Relaxed point defects in Mg5Li2N4 (I-42m)

Each is one defect in a periodic cell, named by the atoms that it adds and removes. Nearby atoms may have rearranged, and its site needn't be the most stable one. Unless it was free, the lattice is the bulk crystal's, which may come from another functional.

One interstitial N atom (Li16Mg40N33, charge -3), loosely relaxed in r2SCAN:
89
Lattice="-10.1025 0 0 0 -10.1025 0 -5.0512 -5.0512 9.7182" pbc="T T T"
Mg -5.045 -7.14 0
Mg -2.955 -5.053 0.001
Mg -7.588 -7.592 0.087
Mg -2.509 -2.511 0.093
N -3.67 -8.724 1.233
N -1.378 -6.427 1.23
N -8.726 -3.667 1.238
N -6.432 -1.374 1.239
N -8.792 -8.791 1.262
N -1.308 -1.308 1.265
N -6.577 -6.578 1.497
N -3.519 -3.519 1.505
Mg -5.05 -10.1 2.053
Mg -10.102 -5.048 2.052
Mg -5.047 -5.049 2.052
Mg -10.101 -10.101 2.153
Li -7.565 -10.154 2.44
Li -2.529 -10.049 2.443
Li -10.15 -7.571 2.442
Li -5.153 -7.622 2.408
Li -7.623 -5.147 2.403
Li -2.478 -4.944 2.412
Li -10.051 -2.531 2.441
Li -4.952 -2.477 2.406
Mg -2.56 -7.538 2.677
Mg -7.544 -2.558 2.685
Mg -7.661 -7.659 2.819
Mg -2.44 -2.436 2.829
N -8.923 -11.279 3.638
N -3.853 -11.205 3.633
N -6.25 -8.991 3.632
N -11.281 -8.921 3.637
N -8.996 -6.25 3.63
N -3.882 -6.218 3.628
N -11.211 -3.852 3.634
N -6.221 -3.881 3.628
Mg -5.087 -7.581 4.831
Mg -7.583 -5.093 4.828
Mg -5.053 -5.05 4.833
Mg -2.521 -5.015 4.833
Mg -5.011 -2.52 4.829
Mg -10.066 -12.631 4.884
Mg -12.635 -10.061 4.885
Mg -10.103 -10.105 4.884
Mg -7.572 -10.137 4.882
Mg -5.052 -10.1 4.857
Mg -10.138 -7.571 4.883
Mg -10.104 -5.053 4.856
N -11.274 -11.274 6.085
N -6.159 -11.302 6.078
N -8.932 -8.934 6.085
N -3.944 -8.903 6.083
N -11.301 -6.164 6.082
N -6.23 -6.233 6.077
N -8.903 -3.947 6.078
N -3.871 -3.874 6.078
Mg -7.492 -12.716 6.881
Mg -12.712 -7.494 6.892
Mg -12.596 -12.595 7.029
Mg -7.611 -7.614 7.032
Li -10.001 -12.682 7.309
Li -5.001 -12.627 7.275
Li -7.527 -10.211 7.306
Li -12.672 -10.007 7.312
Li -5.098 -7.587 7.276
Li -10.202 -7.536 7.308
Li -7.578 -5.106 7.274
Li -12.615 -5.004 7.277
Mg -5.049 -5.054 7.561
Mg -10.096 -10.109 7.663
Mg -5.052 -10.106 7.658
Mg -10.1 -5.055 7.656
N -8.572 -11.635 8.206
N -11.629 -8.577 8.216
N -6.361 -13.844 8.447
N -11.483 -13.778 8.475
N -13.777 -11.488 8.477
N -6.43 -8.724 8.482
N -13.841 -6.364 8.45
N -8.718 -6.43 8.479
Mg -7.562 -12.643 9.619
Mg -12.637 -7.564 9.628
Mg -5.051 -12.651 9.715
Mg -12.175 -10.104 9.717
N -10.095 -10.106 9.716
Mg -10.095 -8.022 9.715
Mg -5.05 -7.553 9.717
Mg -12.652 -5.052 9.716
Mg -7.552 -5.051 9.716

One interstitial N atom (Li16Mg40N33, charge +2, atomic moments summing to 0.7 μB), loosely relaxed in r2SCAN:
89
Lattice="-10.1025 0 0 0 -10.1025 0 -5.0512 -5.0512 9.7182" pbc="T T T"
Mg -2.519 -10.102 0.014
Mg -5.076 -7.584 0.004
Mg -2.576 -7.589 0.05
Mg -7.581 -5.069 0.003
Mg -2.601 -5.036 0.007
Mg -7.588 -2.575 0.044
Mg -5.038 -2.595 0.004
Mg -10.101 -2.514 0.011
Mg -2.525 -2.528 0.015
N -9.355 -8.48 1.05
N -8.421 -9.247 1.162
N -3.71 -8.761 1.267
N -6.506 -6.504 1.257
N -1.446 -6.333 1.269
N -8.76 -3.71 1.265
N -3.713 -3.711 1.256
N -6.338 -1.442 1.268
N -1.373 -1.373 1.264
Mg -4.997 -10.165 2.135
Mg -5.094 -5.09 2.129
Mg -10.165 -4.997 2.135
Mg -10.223 -10.221 2.266
Li -2.561 -10.111 2.439
Li -5.05 -7.651 2.42
Li -7.654 -5.06 2.418
Li -2.579 -5.051 2.42
Li -10.107 -2.563 2.438
Li -5.049 -2.581 2.418
Li -7.447 -10.308 2.473
Li -10.311 -7.452 2.464
Mg -2.591 -7.591 2.774
Mg -7.589 -2.593 2.768
Mg -2.538 -2.54 2.752
Mg -7.44 -7.447 2.971
N -8.931 -11.259 3.614
N -3.872 -11.272 3.623
N -6.225 -8.968 3.602
N -11.254 -8.931 3.615
N -8.965 -6.229 3.594
N -3.918 -6.23 3.61
N -11.27 -3.875 3.626
N -6.228 -3.918 3.611
Mg -5.037 -10.108 4.848
Mg -2.525 -5.064 4.837
Mg -10.102 -5.044 4.849
Mg -5.064 -2.526 4.833
Mg -10.109 -12.617 4.863
Mg -12.615 -10.104 4.864
Mg -10.084 -10.088 4.911
Mg -7.572 -10.089 4.89
Mg -10.088 -7.571 4.887
Mg -5.008 -7.567 4.886
Mg -5.05 -5.052 4.872
Mg -7.569 -5.009 4.882
N -11.255 -11.255 6.104
N -6.206 -11.255 6.105
N -8.919 -8.922 6.121
N -3.868 -8.913 6.088
N -11.254 -6.208 6.104
N -6.206 -6.205 6.124
N -8.913 -3.87 6.091
N -3.878 -3.877 6.09
Mg -12.612 -12.61 6.874
Mg -7.572 -12.598 6.99
Mg -12.603 -7.563 6.994
Mg -7.566 -7.566 7.001
Li -5.009 -12.63 7.23
Li -12.626 -5.013 7.233
Li -10.084 -12.607 7.292
Li -12.602 -10.081 7.291
Li -7.558 -10.087 7.311
Li -10.087 -7.565 7.307
Li -5.045 -7.519 7.304
Li -7.524 -5.055 7.3
Mg -5.035 -10.022 7.517
Mg -10.03 -5.04 7.522
Mg -10.096 -10.098 7.607
Mg -5.004 -5.007 7.633
N -11.421 -13.784 8.418
N -13.782 -11.411 8.415
N -6.37 -13.722 8.512
N -8.76 -11.471 8.49
N -11.467 -8.76 8.488
N -6.399 -8.735 8.481
N -13.724 -6.373 8.509
N -8.733 -6.399 8.482
Mg -5.238 -12.117 9.539
Mg -12.656 -12.651 9.58
Mg -12.145 -5.226 9.555

One interstitial N atom (Li16Mg40N33, charge +4, atomic moments summing to 0.7 μB), loosely relaxed in r2SCAN:
89
Lattice="-10.1025 0 0 0 -10.1025 0 -5.0512 -5.0512 9.7182" pbc="T T T"
Mg -0.023 -7.671 0.01
Mg -7.644 -5.052 -0.001
Mg -7.653 -2.54 0.018
Mg -2.547 -7.552 0.105
Mg -5.21 -7.808 0.158
N -3.699 -4.183 0.772
N -8.777 -8.776 1.229
N -8.797 -3.72 1.245
N -6.428 -1.378 1.237
N -1.463 -1.426 1.249
N -3.728 -8.733 1.259
N -6.462 -6.459 1.259
N -1.286 -6.478 1.321
Mg -10.136 -10.144 2.103
Mg -5.092 -10.117 2.132
Mg -10.044 -5.105 2.248
Mg -5.191 -5.194 2.254
Li -7.618 -10.131 2.42
Li -2.577 -10.064 2.416
Li -10.097 -7.648 2.43
Li -7.622 -5.076 2.419
Li -2.497 -5.141 2.433
Li -10.069 -2.61 2.4
Li -5.041 -7.637 2.506
Li -5.162 -2.473 2.467
Mg -7.604 -7.618 2.747
Mg -7.607 -2.55 2.745
Mg -2.524 -7.591 2.832
Mg -2.331 -2.337 3.002
N -8.953 -11.294 3.59
N -3.897 -11.278 3.593
N -11.279 -8.967 3.599
N -6.229 -8.951 3.605
N -8.936 -6.238 3.648
N -3.899 -6.197 3.607
N -11.269 -3.902 3.614
N -6.201 -3.888 3.598
Mg -10.097 -10.121 4.812
Mg -7.582 -10.119 4.842
Mg -5.056 -10.093 4.82
Mg -10.135 -7.584 4.838
Mg -7.574 -5.127 4.836
Mg -4.98 -12.625 4.857
Mg -12.627 -10.023 4.877
Mg -5.087 -7.568 4.872
Mg -10.105 -5.063 4.896
Mg -12.632 -5.033 4.869
Mg -5.043 -5.035 4.901
Mg -10.033 -2.529 4.859
N -11.254 -11.265 6.116
N -6.219 -11.254 6.099
N -8.947 -8.955 6.104
N -3.885 -8.914 6.066
N -11.28 -6.203 6.109
N -6.227 -6.188 6.113
N -8.946 -3.875 6.122
N -3.898 -3.86 6.123
Mg -7.384 -12.814 6.713
Mg -7.576 -7.561 6.883
Mg -12.658 -12.604 6.967
Mg -12.657 -7.534 6.958
Li -10.095 -7.519 7.212
Li -10.21 -12.679 7.257
Li -5.02 -12.548 7.32
Li -12.673 -10.083 7.3
Li -7.548 -10.013 7.281
Li -5.045 -7.51 7.286
Li -7.625 -5.092 7.302
Li -12.664 -5.026 7.295
Mg -10.24 -9.959 7.455
Mg -4.993 -10.05 7.465
Mg -10.14 -5.035 7.582
Mg -5.082 -5.01 7.607
N -6.339 -8.678 8.396
N -11.48 -13.775 8.478
N -6.513 -13.731 8.468
N -13.847 -11.435 8.467
N -11.514 -8.694 8.455
N -13.824 -6.382 8.482
N -8.777 -6.423 8.455
N -8.753 -10.982 8.925
Mg -7.599 -7.604 9.612
Mg -10.261 -7.343 9.559
Mg -12.705 -12.614 9.701
N -9.294 -10.101 9.702
Mg -6.671 -10.105 9.716
Mg -5.074 -7.482 9.707
Mg -12.679 -5.051 9.716
Mg -7.66 -5.053 9.716

One interstitial N atom (Li16Mg40N33, charge -2, atomic moments summing to 0.7 μB), relaxed in r2SCAN:
89
Lattice="-10.1025 0 0 0 -10.1025 0 -5.0512 -5.0512 9.7182" pbc="T T T"
Mg -7.584 -7.586 0.047
Mg -5.01 -7.167 0.036
Mg -7.152 -5.012 0.036
Mg -0.002 -2.522 0.003
Mg -2.522 -0.003 0.002
N -4.861 -4.876 0.122
Mg -2.513 -2.514 0.065
N -8.781 -8.783 1.248
N -3.681 -8.715 1.237
N -1.387 -6.415 1.215
N -8.713 -3.68 1.24
N -6.417 -1.388 1.221
N -1.325 -1.327 1.26
N -6.541 -6.543 1.419
N -3.535 -3.525 1.486
Mg -10.104 -10.103 2.138
Mg -5.054 -10.102 2.055
Mg -10.102 -5.053 2.053
Mg -5.059 -5.061 2.129
Li -7.574 -10.156 2.427
Li -2.533 -10.051 2.444
Li -10.15 -7.577 2.426
Li -5.139 -7.632 2.417
Li -7.632 -5.142 2.415
Li -2.487 -4.97 2.419
Li -10.05 -2.536 2.444
Li -4.974 -2.486 2.418
Mg -2.559 -7.545 2.689
Mg -7.547 -2.56 2.695
Mg -7.648 -7.649 2.772
Mg -2.442 -2.44 2.829
N -8.929 -11.28 3.626
N -3.864 -11.224 3.625
N -6.248 -8.982 3.613
N -11.28 -8.928 3.625
N -8.982 -6.249 3.611
N -3.893 -6.221 3.629
N -11.225 -3.864 3.624
N -6.22 -3.894 3.63
Mg -5.061 -10.107 4.849
Mg -5.092 -7.584 4.839
Mg -10.107 -5.062 4.847
Mg -7.586 -5.096 4.838
Mg -2.528 -5.028 4.839
Mg -5.024 -2.526 4.838
Mg -10.071 -12.639 4.885
Mg -12.64 -10.069 4.885
Mg -10.109 -10.11 4.884
Mg -7.582 -10.128 4.865
Mg -10.129 -7.581 4.865
Mg -5.058 -5.059 4.864
N -11.276 -11.276 6.091
N -6.181 -11.3 6.08
N -8.933 -8.935 6.089
N -3.946 -8.915 6.082
N -11.299 -6.185 6.08
N -6.236 -6.239 6.095
N -8.914 -3.95 6.078
N -3.88 -3.883 6.085
Mg -7.526 -12.707 6.894
Mg -12.705 -7.526 6.899
Mg -12.609 -12.608 7.009
Mg -7.613 -7.613 7.022
Li -10.041 -12.665 7.314
Li -5.017 -12.634 7.272
Li -7.532 -10.207 7.282
Li -12.659 -10.044 7.315
Li -5.1 -7.59 7.281
Li -10.201 -7.537 7.284
Li -7.582 -5.104 7.28
Li -12.626 -5.019 7.273
Mg -5.043 -10.108 7.638
Mg -5.054 -5.057 7.585
Mg -10.104 -5.045 7.634
Mg -10.054 -10.058 7.672
N -8.628 -11.62 8.244
N -11.614 -8.628 8.25
N -11.483 -13.778 8.466
N -6.378 -13.839 8.451
N -13.778 -11.487 8.465
N -6.438 -8.746 8.489
N -13.837 -6.38 8.454
N -8.742 -6.437 8.487
Mg -7.564 -12.656 9.628
Mg -12.653 -7.567 9.633
Mg -5.047 -12.642 9.705
Mg -7.841 -10.114 9.701
Mg -10.109 -7.849 9.703
Mg -12.64 -5.048 9.707

N in place of one Li atom (Li15Mg40N33, charge +2), loosely relaxed in r2SCAN:
88
Lattice="-10.1025 0 0 0 -10.1025 0 -5.0512 -5.0512 9.7182" pbc="T T T"
Mg -7.594 -5.069 0.042
Mg -7.578 -2.552 0.005
Mg -5.056 -2.516 0.011
Mg -2.526 -2.52 0.001
Mg -10.096 -7.599 0.16
N -8.658 -8.833 1.171
N -3.663 -8.734 1.233
N -6.431 -6.416 1.242
N -1.451 -6.365 1.194
N -3.704 -3.675 1.24
N -1.371 -1.355 1.248
N -8.759 -3.709 1.264
N -6.413 -1.365 1.251
Mg -9.891 -10.31 1.824
Mg -5.07 -10.081 2.08
Mg -10.087 -5.163 2.14
Mg -5.075 -5.025 2.117
Li -2.624 -10.176 2.38
Li -7.511 -10.068 2.4
Li -5.21 -7.56 2.434
Li -2.519 -4.943 2.397
Li -10.153 -2.635 2.412
Li -5.076 -2.516 2.441
Mg -2.733 -7.379 2.518
Li -7.554 -5.022 2.465
Mg -7.69 -7.565 2.686
Mg -7.597 -2.512 2.74
Mg -2.549 -2.536 2.726
N -10.604 -8.103 2.86
N -11.271 -8.88 3.455
N -3.898 -11.263 3.593
N -9.007 -11.203 3.58
N -6.254 -8.913 3.581
N -3.922 -6.182 3.596
N -11.285 -3.881 3.596
N -6.21 -3.848 3.627
N -8.835 -6.102 3.661
Mg -10.123 -12.609 4.829
Mg -7.594 -10.077 4.82
Mg -5.102 -10.066 4.81
Mg -5.068 -7.546 4.843
Mg -2.52 -5.067 4.831
Mg -10.103 -4.979 4.844
Mg -5.078 -12.61 4.887
Mg -10.088 -10.119 4.948
Mg -7.546 -4.968 4.887
Mg -5.041 -5.031 4.871
Mg -9.717 -7.385 4.972
Mg -2.707 -10.451 5.052
N -11.272 -11.269 6.106
N -6.238 -11.238 6.073
N -3.862 -8.973 6.07
N -8.933 -8.918 6.085
N -11.21 -6.249 6.056
N -6.201 -6.206 6.115
N -3.859 -3.883 6.105
N -8.94 -3.842 6.09
Mg -7.561 -12.614 6.928
Mg -12.617 -12.671 7.022
Mg -12.599 -7.598 6.952
Mg -7.534 -7.562 7.019
Li -12.61 -5.084 7.248
Li -10.065 -12.638 7.277
Li -7.565 -10.109 7.26
Li -10.119 -7.588 7.324
Li -5.015 -7.579 7.27
Li -7.541 -5.047 7.291
Li -5.026 -12.653 7.369
Li -12.627 -10.074 7.384
Mg -10.114 -10.1 7.645
Mg -5.061 -10.134 7.584
Mg -10.065 -5.05 7.577
Mg -5.02 -5.062 7.606
N -11.422 -13.794 8.446
N -8.752 -11.456 8.435
N -6.382 -13.803 8.473
N -13.795 -11.469 8.494
N -11.459 -8.752 8.479
N -6.425 -8.76 8.46
N -13.772 -6.439 8.463
N -8.73 -6.409 8.465
Mg -7.567 -12.626 9.606
Mg -12.61 -12.648 9.685
Mg -10.099 -12.597 9.71
Mg -7.663 -10.081 9.68
Mg -5.046 -7.679 9.683
Mg -12.52 -5.084 9.654
Mg -7.555 -5.044 9.686

N in place of one Li atom (Li15Mg40N33, charge +4), loosely relaxed in r2SCAN:
88
Lattice="-10.1025 0 0 0 -10.1025 0 -5.0512 -5.0512 9.7182" pbc="T T T"
Mg -5.093 -7.55 0.032
Mg -2.554 -7.591 0.028
Mg -7.552 -5.102 0.043
Mg -0.022 -2.663 0.003
Mg -7.613 -2.61 0.027
Mg -2.528 -2.476 0.006
Mg -7.63 -7.616 0.071
N -3.73 -3.694 1.243
N -6.405 -1.378 1.249
N -3.665 -8.724 1.302
N -6.471 -6.471 1.302
N -8.755 -3.754 1.265
N -1.383 -1.384 1.253
N -9.243 -8.413 1.509
N -1.005 -6.943 1.561
Mg -9.991 -10.369 1.961
Mg -5.031 -10.108 2.103
N -10.394 -7.982 2.103
Mg -5.093 -5.06 2.162
Mg -9.967 -5.151 2.269
Li -2.556 -10.183 2.404
Li -5.127 -7.598 2.436
Li -2.586 -4.985 2.438
Li -10.143 -2.685 2.425
Li -5.068 -2.542 2.406
Li -7.476 -10.138 2.455
Li -7.547 -5 2.497
Mg -2.54 -2.555 2.729
Mg -7.59 -2.538 2.751
Mg -2.675 -7.61 2.873
Mg -7.567 -7.433 2.938
N -10.909 -8.623 3.191
N -8.962 -11.242 3.55
N -3.901 -11.274 3.583
N -6.271 -8.93 3.573
N -3.906 -6.194 3.608
N -11.277 -3.93 3.564
N -6.199 -3.858 3.613
N -8.807 -6.055 3.749
Mg -10.144 -10.019 4.745
Mg -10.057 -12.572 4.848
Mg -7.628 -10.12 4.837
Mg -5.123 -10.062 4.802
Mg -9.877 -7.416 4.84
Mg -2.51 -5.046 4.83
Mg -5.098 -2.514 4.813
Mg -5.073 -7.547 4.883
Mg -10.094 -4.967 4.906
Mg -5.036 -5.026 4.889
Mg -7.545 -4.921 4.921
Mg -2.758 -10.543 5.093
N -8.965 -8.913 6.035
N -11.25 -11.262 6.056
N -6.231 -11.253 6.075
N -3.87 -8.973 6.066
N -11.253 -6.212 6.085
N -6.191 -6.194 6.146
N -3.857 -3.854 6.097
N -8.947 -3.807 6.147
Mg -12.605 -7.594 6.948
Mg -12.598 -12.665 7.045
Mg -7.561 -12.607 6.995
Mg -7.587 -7.548 6.969
Li -5.015 -12.636 7.154
Li -7.516 -10.095 7.204
Li -12.674 -5.062 7.189
Li -10.06 -12.621 7.298
Li -10.125 -7.564 7.266
Li -5.054 -7.534 7.302
Li -7.547 -5.044 7.308
Li -12.626 -10.051 7.382
Mg -10.135 -10.086 7.484
Mg -5.059 -10.101 7.549
Mg -10.051 -5.029 7.56
Mg -5.035 -5.039 7.627
N -11.461 -13.783 8.519
N -6.409 -13.746 8.484
N -13.768 -11.469 8.46
N -8.777 -11.47 8.494
N -11.461 -8.768 8.475
N -6.473 -8.787 8.476
N -13.765 -6.409 8.511
N -8.749 -6.391 8.477
Mg -5.081 -12.512 9.483
Mg -8.014 -9.902 9.485
Mg -12.22 -5.285 9.473
Mg -7.575 -15.135 9.712
Mg -10.118 -7.591 9.689

N in place of one Li atom (Li15Mg40N33, charge -2), loosely relaxed in r2SCAN:
88
Lattice="-10.1025 0 0 0 -10.1025 0 -5.0512 -5.0512 9.7182" pbc="T T T"
Mg -2.593 -10.105 0.02
Mg -5.089 -7.526 0.014
Mg -7.567 -5.149 0.032
Mg -10.099 -2.474 0.041
Mg -2.537 -2.532 0.01
Mg -2.561 -7.575 0.069
Mg -2.547 -5.046 0.055
Mg -7.651 -7.719 0.19
Mg -10.134 -7.611 0.222
N -8.9 -9.325 0.737
N -3.708 -3.708 1.244
N -6.331 -1.439 1.177
N -3.765 -8.749 1.268
N -6.375 -6.407 1.297
N -8.755 -3.651 1.273
N -1.429 -1.382 1.266
N -1.44 -6.398 1.385
N -8.888 -8.203 1.832
Mg -10.214 -10.109 2.106
Mg -5.119 -10.127 2.148
Mg -10.097 -4.976 2.145
Mg -5.052 -5.043 2.171
Li -7.81 -9.818 2.39
Li -5.103 -7.607 2.429
Li -5.053 -2.538 2.369
Li -2.62 -10.14 2.451
Li -2.529 -5.085 2.494
Li -7.595 -4.892 2.461
Li -10.114 -2.496 2.479
Mg -2.557 -2.541 2.733
Mg -7.567 -2.396 2.713
Mg -2.674 -7.626 2.773
Mg -7.466 -7.34 2.979
Mg -10.171 -7.481 3.16
N -3.93 -11.286 3.632
N -8.979 -11.203 3.622
N -11.458 -9.038 3.562
N -6.195 -8.906 3.648
N -8.854 -5.951 3.624
N -11.297 -3.859 3.647
N -6.21 -3.819 3.644
N -3.924 -6.191 3.673
Mg -10.127 -12.564 4.894
Mg -5.05 -12.607 4.897
Mg -2.544 -10.182 4.874
Mg -7.598 -10.139 4.886
Mg -5.067 -10.089 4.901
Mg -10.124 -9.88 4.889
Mg -5.022 -7.562 4.914
Mg -10.125 -5.125 4.937
Mg -12.645 -4.968 4.916
Mg -5.079 -5.029 4.941
Mg -7.608 -4.873 4.89
N -11.283 -11.238 6.145
N -3.884 -8.956 6.138
N -6.227 -6.202 6.145
N -6.203 -11.279 6.155
N -8.813 -9.052 6.203
N -11.389 -6.065 6.209
N -8.956 -3.83 6.154
N -3.915 -3.844 6.18
Li -10.063 -7.526 6.653
Mg -12.61 -7.558 6.986
Mg -7.568 -7.597 6.995
Mg -12.636 -12.604 7.111
Mg -7.588 -12.613 7.06
Li -10.097 -12.623 7.319
Li -12.587 -10.064 7.31
Li -7.524 -10.109 7.328
Li -5.023 -7.583 7.337
Li -7.567 -5.072 7.315
Li -12.688 -5.022 7.279
Li -5.066 -12.633 7.403
Mg -10.056 -10.081 7.603
Mg -10.114 -5.039 7.612
Mg -5.022 -10.112 7.665
Mg -5.036 -5.022 7.763
N -13.78 -6.488 8.446
N -11.426 -13.764 8.529
N -6.479 -13.782 8.537
N -8.74 -11.453 8.535
N -11.495 -8.822 8.475
N -6.387 -8.752 8.531
N -8.716 -6.401 8.45
N -13.819 -11.506 8.59
Mg -10.103 -7.622 9.555
Mg -12.422 -5.213 9.602
Mg -12.635 -7.668 9.712

N in place of one Li atom (Li15Mg40N33, charge -4), loosely relaxed in r2SCAN:
88
Lattice="-10.1025 0 0 0 -10.1025 0 -5.0512 -5.0512 9.7182" pbc="T T T"
Mg -10.106 -2.528 0.013
Mg -2.504 -10.036 0.071
Mg -7.608 -5.127 0.072
Mg -10.106 -7.586 0.413
N -8.493 -9.062 0.994
N -1.621 -6.103 0.995
N -3.713 -8.741 1.208
N -6.393 -6.421 1.205
N -8.736 -3.729 1.242
N -3.747 -3.615 1.202
N -6.362 -1.444 1.201
N -1.375 -1.333 1.242
Mg -5.091 -10.104 2.124
Mg -5.018 -5.056 2.124
Mg -10.138 -9.734 2.188
Mg -10.076 -5.439 2.188
Li -7.617 -10.192 2.284
Li -2.491 -4.971 2.284
N -10.106 -7.584 2.421
Li -5.051 -7.582 2.428
Li -10.108 -2.537 2.423
Li -5.056 -2.53 2.422
Li -2.61 -10.07 2.561
Li -7.496 -5.095 2.562
Mg -7.959 -7.612 2.654
Mg -2.151 -7.552 2.659
Mg -7.585 -2.567 2.726
Mg -2.529 -2.493 2.729
N -8.949 -11.29 3.642
N -3.971 -11.322 3.648
N -6.251 -8.953 3.608
N -3.862 -6.21 3.609
N -11.266 -3.871 3.642
N -6.141 -3.838 3.648
N -11.584 -9.194 3.856
N -8.627 -5.97 3.855
Mg -10.109 -7.579 4.431
Mg -7.653 -10.079 4.775
Mg -5.057 -7.58 4.834
Mg -12.564 -5.082 4.775
Mg -5.057 -12.631 4.921
Mg -10.208 -10.123 4.899
Mg -5.131 -10.108 4.882
Mg -4.983 -5.057 4.882
Mg -10.005 -5.04 4.897
Mg -10.107 -2.531 4.866
Mg -2.646 -10.283 4.983
Mg -7.466 -4.878 4.982
N -6.249 -11.276 6.142
N -8.945 -8.957 6.059
N -11.267 -6.205 6.06
N -3.864 -3.888 6.141
N -11.293 -11.345 6.169
N -3.966 -8.989 6.161
N -6.148 -6.175 6.163
N -8.92 -3.82 6.169
Mg -12.626 -7.626 6.894
Mg -7.591 -7.536 6.899
Mg -12.621 -12.672 7.008
Mg -7.596 -12.593 7.01
Li -10.109 -7.583 7.071
Li -7.596 -10.071 7.192
Li -12.613 -5.093 7.192
Li -10.108 -12.634 7.285
Li -5.055 -7.583 7.284
Li -12.668 -10.122 7.375
Li -7.537 -5.045 7.376
Li -5.055 -12.633 7.492
Mg -10.147 -10.12 7.553
Mg -10.064 -5.042 7.556
Mg -5.1 -10.116 7.673
Mg -5.007 -5.048 7.673
N -11.396 -13.818 8.395
N -8.818 -11.446 8.396
N -11.465 -8.773 8.425
N -6.464 -8.673 8.406
N -13.749 -6.493 8.406
N -8.747 -6.389 8.429
N -6.432 -13.794 8.505
N -13.778 -11.474 8.504
Mg -7.762 -9.992 9.583
Mg -10.107 -7.581 9.643
Mg -12.453 -5.172 9.584
Mg -12.614 -12.735 9.67
Mg -10.105 -12.634 9.701
Mg -7.596 -12.533 9.668
Mg -12.63 -7.658 9.69
Mg -7.578 -7.509 9.691

N in place of one Li atom (Li15Mg40N33, charge +1, atomic moments summing to 0.7 μB), loosely relaxed in r2SCAN:
88
Lattice="-10.1025 0 0 0 -10.1025 0 -5.0512 -5.0512 9.7182" pbc="T T T"
Mg -7.584 -5.065 0.018
Mg -10.093 -7.581 0.19
N -8.667 -8.816 1.18
N -3.68 -8.735 1.209
N -6.407 -6.407 1.212
N -1.438 -6.345 1.167
N -8.747 -3.693 1.242
N -3.693 -3.672 1.214
N -6.42 -1.36 1.23
N -1.375 -1.352 1.241
Mg -9.948 -10.241 1.879
Mg -5.106 -10.073 2.069
Mg -10.064 -5.192 2.117
Mg -5.046 -5.029 2.093
Li -2.71 -10.212 2.36
Li -7.551 -10.045 2.399
Li -5.144 -7.555 2.413
Li -2.493 -4.975 2.37
Li -10.155 -2.63 2.401
Li -5.082 -2.513 2.434
Mg -2.615 -7.412 2.53
Li -7.535 -5.001 2.453
Mg -7.678 -7.538 2.656
Mg -2.564 -2.56 2.716
Mg -7.599 -2.492 2.723
N -3.944 -11.312 3.583
N -9.009 -11.178 3.588
N -11.695 -9.245 3.608
N -6.252 -8.906 3.571
N -3.891 -6.195 3.577
N -8.782 -6.056 3.635
N -11.277 -3.872 3.588
N -6.195 -3.837 3.603
N -11.031 -8.242 3.746
Mg -10.11 -12.582 4.827
Mg -7.591 -10.079 4.821
Mg -5.097 -10.07 4.796
Mg -5.056 -7.553 4.821
Mg -12.603 -5.067 4.816
Mg -10.078 -4.967 4.817
Mg -5.022 -5.033 4.84
Mg -5.087 -12.619 4.878
Mg -10.117 -10.05 4.943
Mg -9.6 -7.365 4.937
Mg -7.527 -4.942 4.859
Mg -2.685 -10.507 4.995
N -3.849 -8.984 6.05
N -11.257 -11.273 6.121
N -6.227 -11.235 6.076
N -8.89 -8.915 6.107
N -11.188 -6.232 6.05
N -6.184 -6.199 6.098
N -3.854 -3.885 6.094
N -8.926 -3.828 6.085
Mg -7.558 -12.604 6.939
Mg -12.582 -7.599 6.929
Mg -12.609 -12.671 7.015
Mg -7.502 -7.558 7.02
Li -12.604 -5.075 7.247
Li -10.066 -12.63 7.264
Li -12.601 -10.078 7.338
Li -7.556 -10.094 7.252
Li -10.098 -7.59 7.292
Li -4.99 -7.573 7.255
Li -7.536 -5.038 7.27
Li -5.025 -12.642 7.377
Mg -10.092 -10.099 7.648
Mg -5.041 -10.122 7.578
Mg -5.021 -5.052 7.588
Mg -10.058 -5.04 7.562
N -11.428 -13.803 8.438
N -8.741 -11.451 8.423
N -6.395 -8.732 8.448
N -13.767 -6.434 8.434
N -8.721 -6.399 8.449
N -6.386 -13.797 8.464
N -13.779 -11.463 8.476
N -11.445 -8.741 8.46
Mg -7.562 -12.609 9.616
Mg -12.612 -12.648 9.679
Mg -10.089 -12.602 9.691
Mg -7.599 -10.083 9.673
Mg -12.623 -7.592 9.697
Mg -10.097 -7.555 9.713
Mg -7.573 -7.562 9.705
Mg -5.036 -7.649 9.677
Mg -12.559 -5.073 9.66
Mg -7.552 -5.032 9.678
